Relaxed point defects in BaTiO3 (P4mm)

Each is one defect in a periodic cell, named by the atoms that it adds and removes. Nearby atoms may have rearranged, and its site needn't be the most stable one. Unless it was free, the lattice is the bulk crystal's, which may come from another functional.

Cu in place of one Ti atom (Ba12CuO36Ti11, charge -2, atomic moments summing to 1 μB), loosely relaxed in r2SCAN:
60
Lattice="-3.9724 -7.9447 -4.1127 3.9724 -7.9447 4.1127 -7.9447 3.9724 4.1127" pbc="T T T"
Ti -5.926 -5.952 -2.145
Cu -1.99 -5.96 -2.054
O -1.976 -11.932 -2.006
O -3.952 -9.951 -2.02
O -1.983 -8.013 -2.035
O -5.957 -7.933 -2.009
O -7.938 -5.953 -2.001
O -4.02 -5.954 -2.021
O -1.978 -3.91 -2.019
Ba 0.001 -15.871 0.004
Ba -3.973 -11.907 -0.003
O -5.949 -9.916 -0.017
Ba -3.964 -7.929 -0.031
Ba -3.945 -3.983 -0.026
Ba -0.045 -3.983 -0.031
Ba -7.967 -3.948 -0.014
O -1.982 -13.892 0.101
O -1.955 -9.931 0.102
O -9.926 -5.972 0.088
O -5.954 -5.927 0.104
O -5.951 -1.999 0.09
O -1.978 -1.985 0.122
O -1.988 -5.973 0.244
O -3.937 -9.924 2.035
Ti -2.011 -9.931 1.966
Ti -5.97 -5.963 1.959
Ti -2.009 -5.971 2.038
Ti -9.942 -5.929 1.963
Ti -6.007 -1.998 1.951
O -1.981 -11.901 2.112
Ti -5.985 -9.935 2.052
O 0.013 -9.913 2.106
O -5.952 -7.912 2.051
O 1.999 -7.927 2.115
O -7.924 -5.969 2.1
O 0.014 -5.964 2.141
O -5.948 -3.967 2.115
O -1.982 -3.981 2.141
O -7.901 -1.986 2.078
O -3.975 -1.991 2.1
Ti -2.006 -1.992 2.051
O -5.946 -0.002 2.112
O -1.978 -7.966 2.151
O -3.982 -5.961 2.151
O -5.956 -9.929 3.89
Ba -7.93 -7.968 4.112
Ba -4.007 -7.976 4.115
Ba 0.016 -7.963 4.115
Ba -7.978 -3.955 4.074
Ba -3.978 -3.964 4.104
Ba -3.963 -0.004 4.087
O -1.983 -5.987 4.226
O -5.967 -5.943 4.222
O -5.986 -1.985 4.215
Ti -5.986 -5.988 6.1
Ti -1.997 -5.969 6.084
Ti -5.984 -1.982 6.078
O -3.981 -1.984 6.149
O -3.945 -5.946 6.222
O -1.978 -3.989 6.159
